Relaxed structures from a DFT study of the etch step CHF3(g) → CF2 (near the surface, with no covalent bond to it) + F (on 1 Al) + H (on 1 O) (CHF3 breaking its C-F bond) on bare α-Al2O3(0001)

They can include metastable forms and reference structures, such as a clean host or a free molecule. Learned potentials proposed many of the starting structures, and made any amorphous part.

A slab (Al56CF3HO84), relaxed in r2SCAN+rVV10 with the first 35 atoms held:
145
Lattice="12.5758 0 0 -6.2879 10.891 0 0 0 22.5" pbc="T T F"
Al 0.001 0 6
Al 8.085 1.556 6
Al 3.594 3.112 6
Al -0.897 4.668 6
Al 7.187 6.224 6
Al 2.696 7.78 6
Al -1.796 9.335 6
O 11.002 0.59 6.137
O 1.299 1.069 6.137
O 3.871 1.453 6.137
O 6.511 2.146 6.137
O 9.383 2.625 6.137
O -0.621 3.009 6.137
O 2.019 3.702 6.137
O 4.892 4.181 6.137
O 7.464 4.565 6.137
O -2.472 5.258 6.137
O 0.401 5.737 6.137
O 2.972 6.121 6.137
O 5.612 6.814 6.137
O -4.091 7.293 6.137
O -1.519 7.677 6.137
O 1.121 8.369 6.137
O 3.994 8.848 6.137
O 6.565 9.233 6.137
O -3.37 9.925 6.137
O -0.498 10.404 6.137
O 2.074 10.789 6.137
Al 5.391 1.038 7.002
Al 0.899 2.594 7.002
Al 8.984 4.149 7.002
Al 4.492 5.705 7.002
Al 0.001 7.261 7.002
Al -4.491 8.817 7.002
Al 3.594 10.373 7.002
Al 2.696 0.52 7.284
Al 10.782 2.075 7.283
Al 6.287 3.631 7.284
Al 1.797 5.185 7.284
Al -2.694 6.743 7.284
Al 5.391 8.298 7.283
Al 0.898 9.854 7.284
O 4.278 0.062 8.282
O 6.793 0.559 8.283
O 9.591 0.937 8.285
O -0.216 1.618 8.278
O 2.302 2.116 8.279
O 5.103 2.49 8.282
O 7.87 3.173 8.284
O 10.38 3.675 8.279
O 0.613 4.046 8.278
O 3.383 4.733 8.278
O 5.898 5.229 8.284
O 8.695 5.601 8.283
O -1.116 6.283 8.285
O 1.401 6.784 8.282
O 4.205 7.159 8.282
O 6.972 7.842 8.28
O -3.088 8.339 8.281
O -0.288 8.712 8.282
O 2.48 9.398 8.283
O 4.995 9.897 8.28
O -4.777 10.265 8.276
Al 0.006 0.002 9.17
Al 8.08 1.555 9.18
Al 3.591 3.115 9.176
Al -0.894 4.661 9.174
Al 7.188 6.229 9.178
Al 2.695 7.778 9.177
Al -1.796 9.335 9.177
Al 5.387 1.038 9.584
Al 0.903 2.593 9.602
Al 8.982 4.151 9.57
Al 4.493 5.704 9.584
Al 0 7.258 9.583
Al -4.49 8.82 9.583
Al 3.596 10.372 9.578
O 8.381 0.107 10.488
O 11.172 0.477 10.472
O 1.116 0.961 10.458
O 3.881 1.66 10.48
O 6.685 2.029 10.478
O 9.202 2.544 10.494
O -0.624 3.226 10.456
O 2.206 3.595 10.462
O 4.711 4.089 10.479
O 7.485 4.767 10.49
O -2.315 5.134 10.5
O 0.213 5.641 10.477
O 2.984 6.327 10.479
O 5.788 6.701 10.478
O 8.299 7.202 10.476
O -1.508 7.882 10.48
O 1.293 8.255 10.478
O 3.809 8.759 10.48
O 6.577 9.439 10.476
O -3.197 9.813 10.48
O -0.681 10.311 10.48
Al 2.687 0.531 11.478
Al 10.802 2.075 11.453
Al 6.28 3.628 11.479
Al 1.795 5.17 11.477
Al -2.694 6.748 11.481
Al 5.392 8.304 11.475
Al 0.896 9.851 11.478
Al 0.01 0.013 11.746
Al 8.088 1.554 11.767
Al 3.58 3.11 11.757
Al -0.88 4.657 11.757
Al 7.183 6.233 11.761
Al 2.693 7.773 11.758
Al -1.799 9.341 11.759
O 6.965 0.447 12.627
O 9.619 1.146 12.635
O -0.38 1.547 12.584
O 2.461 2.01 12.622
O 5.107 2.697 12.622
O 7.683 3.079 12.62
O -2.009 3.554 12.645
O 0.631 4.226 12.609
Al 8.981 4.159 12.624
O 3.193 4.635 12.628
O 6.066 5.118 12.622
O 8.705 5.823 12.621
O -1.294 6.184 12.622
O 1.573 6.664 12.622
O 4.216 7.366 12.622
O 6.786 7.756 12.624
O -2.916 8.232 12.626
O -0.278 8.918 12.623
O 2.293 9.3 12.621
O 5.176 9.794 12.617
O -4.769 10.483 12.629
O -2.198 10.864 12.624
Al 3.594 10.369 12.725
Al 5.389 1.04 12.758
Al 4.491 5.706 12.758
Al 0 7.259 12.756
Al -4.491 8.824 12.76
Al 0.911 2.591 12.994
H 11.112 2.516 14.418
F 0.537 2.523 14.901
C -0.841 2.238 15.272
F 11.713 0.959 15.568
F -1.037 2.955 16.356
